Relaxed structures: P-6m2 WC(10-10) on Fm-3m NbN(100)

5 cells of WC(10-10) on 4 of NbN(100), with [2-423] along [011]; the film is strained by −1.7% and −4.1% in the plane and +1.7% along its normal. The learned potential PET-MAD placed the film on the substrate, for up to three pairs of terminations. DFT then relaxed up to 6 Å on each side of the interface, with the rest of the substrate held and the rest of the film rigid, and the same atoms of each slab alone.

The slab of Fm-3m NbN(100) alone (24 N and 24 Nb atoms), relaxed in r2SCAN+rVV10:
48
Lattice="6.2286 0 0 0 6.2286 0 0 0 25.6" pbc="T T F"
N 0.008 0.002 7.156
N 3.122 0.002 7.156
N 0.008 3.116 7.156
N 3.122 3.116 7.156
Nb 1.563 1.558 7.432
Nb 4.677 1.558 7.432
Nb 1.563 4.672 7.432
Nb 4.677 4.672 7.432
Nb 0.001 0.001 9.354
Nb 3.115 0.001 9.354
Nb 0.001 3.116 9.354
Nb 3.115 3.116 9.354
N 1.558 1.559 9.542
N 4.673 1.559 9.542
N 1.558 4.673 9.542
N 4.673 4.673 9.542
N 0 0 11.707
N 3.114 0 11.707
Nb 1.557 1.557 11.707
Nb 4.671 1.557 11.707
N 0 3.114 11.707
N 3.114 3.114 11.707
Nb 1.557 4.671 11.707
Nb 4.671 4.671 11.707
Nb 0.16 0.005 13.847
Nb 3.274 3.119 13.847
Nb 6.075 3.106 13.848
Nb 2.96 6.221 13.848
N 4.668 1.411 13.921
N 1.567 1.699 13.921
N 1.553 4.525 13.921
N 4.682 4.813 13.921
N 6.215 0.136 16.057
Nb 1.694 1.544 16.124
Nb 4.54 1.561 16.124
N 0.019 2.968 16.057
N 3.1 3.251 16.057
Nb 1.426 4.675 16.124
Nb 4.808 4.659 16.124
N 3.133 6.082 16.057
Nb 3.104 0.023 18.12
Nb 3.129 3.087 18.12
Nb 6.218 3.138 18.12
Nb 0.015 6.202 18.12
N 4.689 1.544 18.433
N 1.544 1.566 18.433
N 1.575 4.658 18.433
N 4.658 4.68 18.433

The strained slab of P-6m2 WC(10-10) alone (25 C and 25 W atoms), relaxed in r2SCAN+rVV10:
50
Lattice="6.2286 0 0 0 6.2286 0 0 0 24" pbc="T T F"
C 5.918 0.656 6.569
C 2.181 1.902 6.569
C 4.672 3.148 6.569
C 0.935 4.394 6.569
C 3.427 5.639 6.569
W 1.558 0.034 7.229
W 4.049 1.28 7.229
W 0.312 2.525 7.229
W 2.804 3.771 7.229
W 5.295 5.017 7.229
C 4.672 0.034 8.946
C 0.935 1.279 8.946
C 3.426 2.525 8.946
C 5.918 3.771 8.946
C 2.181 5.016 8.946
W 2.804 0.657 9.807
W 5.295 1.902 9.807
W 1.558 3.148 9.807
W 4.049 4.394 9.807
W 0.312 5.639 9.807
C 5.919 0.656 11.499
C 2.182 1.902 11.499
C 4.673 3.148 11.499
C 0.936 4.393 11.499
C 3.427 5.639 11.499
W 1.556 0.034 12.368
W 4.048 1.28 12.368
W 0.311 2.526 12.368
W 2.802 3.772 12.368
W 5.293 5.017 12.368
C 4.669 0.033 14.059
C 0.932 1.279 14.059
C 3.424 2.524 14.059
C 5.915 3.77 14.059
C 2.178 5.016 14.059
W 2.801 0.657 14.936
W 5.292 1.903 14.936
W 1.555 3.148 14.936
W 4.046 4.394 14.936
W 0.309 5.64 14.936
C 5.912 0.654 16.634
C 2.175 1.899 16.634
C 4.666 3.145 16.634
C 0.929 4.391 16.634
C 3.421 5.637 16.634
W 1.553 0.033 17.425
W 4.045 1.278 17.425
W 0.308 2.524 17.425
W 2.799 3.77 17.425
W 5.29 5.016 17.425
